Cubic Ra2ScSbO6 from first principles

The starting structure is a guess, made by putting other elements into another crystal's structure, with its cell estimated from like compounds, by learned potentials and a fit to DFT's volumes.

Method
HSE06: hybrid DFT (our DFT code), gave the structure
PET-MAD-S 1.6: machine-learned potential, relaxed for itself
r2SCAN+D3(BJ): meta-GGA DFT (our DFT code), relaxed for itself
PBEsol: plane-wave DFT (our DFT code), relaxed for itself

Computing times, on virtual CPUs of a shared AMD EPYC server
Method | k-points | One run
HSE06 (our DFT code) | 6×6×6 | 41 s on 6 CPUs
HSE06 (VASP) | 2×2×2 | not given
PBEsol (our DFT code) | 6×6×6 | 28 s on 1 CPU
r2SCAN (our DFT code) | 6×6×6 | 37 s on 1 CPU
r2SCAN-L (VASP) | 6×6×6 | not given
r2SCAN+D3(BJ) (our DFT code) | 6×6×6 | 40 s on 1 CPU
DD-RSH-CAM (VASP) | 3×3×3 | not given
PET-MAD-S 1.6 | n/a | under 1 s on 1 CPU
One run is the wall time to compute the 10-atom cell from scratch, at fixed geometry with those k-points, plus any analysis of its bands, orbitals and charges, which differs between methods. One run of DD-RSH-CAM (VASP) leaves out the run for its permittivity. Semilocal runs correct the energies, forces and stresses of HSE06 (VASP) for a coarse k-mesh, and a single run's time leaves them out.

Structure
{"space_group": "Fm-3m (No. 225)", "abc_angstrom": [8.299, 8.299, 8.299], "angles": [90, 90, 90], "sites": [["O", "24e", 0, 0, 0.258], ["Sc", "4a", 0, 0, 0], ["Sb", "4b", 0, 0, 0.5], ["Ra", "8c", 0.25, 0.25, 0.25]]}

Sc has 6 O at 2.14 Å; Sb has 6 O at 2.01 Å.

Stability
At 0 K, PBEsol finds no imaginary vibration at the zone centre.

Properties
Property | Method and value
Formation energy (eV/atom) | HSE06 gives −2.659, r2SCAN+D3(BJ) gives −2.924, PBEsol gives −2.682
Mean static permittivity | r2SCAN+D3(BJ) gives 19.4, PBEsol gives 22.0
Bulk modulus (GPa) | PET-MAD-S 1.6 gives 127, PBEsol gives 146
Long-wavelength refractive index | r2SCAN+D3(BJ) gives 2.07, PBEsol gives 2.18
Shear modulus (GPa) | PET-MAD-S 1.6 gives 90, PBEsol gives 93